Relaxed structures: TiMn2Te6

Shear strain was applied to TiMn2Te6 between [010] and [001]. The strain is the decrease of the right angle between them, in hundredths of a radian. Indices refer to the conventional cell of the ordered crystal (C2/m). On the hexagonal axes of the simpler crystal in which Ti and Mn aren't told apart, [010] is of the type <11-20>. Only the atoms relaxed in the strained cells.

TiMn2Te6 (C2/m), +1.5% shear strain between [010] and [001], spin-polarized, relaxed in rev-vdW-DF2 (VASP):
{"group": "P-1", "cell": {"a": 3.726, "b": 7.946, "c": 8.532, "alpha": 108.51, "beta": 102.33, "gamma": 90.86}, "sites": [["Mn", "2i", 0.3399, 0.6794, 0.6794], ["Te", "2i", 0.1678, 0.0934, 0.3478], ["Te", "2i", 0.1762, 0.5646, 0.3399], ["Te", "2i", 0.4992, 0.7473, 0.0124], ["Ti", "1a", 0, 0, 0]]}

TiMn2Te6 (C2/m), +3% shear strain between [010] and [001], spin-polarized, relaxed in rev-vdW-DF2 (VASP):
{"group": "P-1", "cell": {"a": 3.727, "b": 7.946, "c": 8.524, "alpha": 108.33, "beta": 102.06, "gamma": 91.72}, "sites": [["Mn", "2i", 0.34, 0.6794, 0.6794], ["Te", "2i", 0.1618, 0.0934, 0.3476], ["Te", "2i", 0.1827, 0.5646, 0.34], ["Te", "2i", 0.4922, 0.7472, 0.0123], ["Ti", "1a", 0, 0, 0]]}

TiMn2Te6 (C2/m), +4.5% shear strain between [010] and [001], spin-polarized, relaxed in rev-vdW-DF2 (VASP):
{"group": "P-1", "cell": {"a": 3.727, "b": 7.947, "c": 8.515, "alpha": 108.16, "beta": 101.79, "gamma": 92.58}, "sites": [["Mn", "2i", 0.3402, 0.6793, 0.6795], ["Te", "2i", 0.1557, 0.0934, 0.3475], ["Te", "2i", 0.1891, 0.5647, 0.3401], ["Te", "2i", 0.4851, 0.7471, 0.0122], ["Ti", "1a", 0, 0, 0]]}
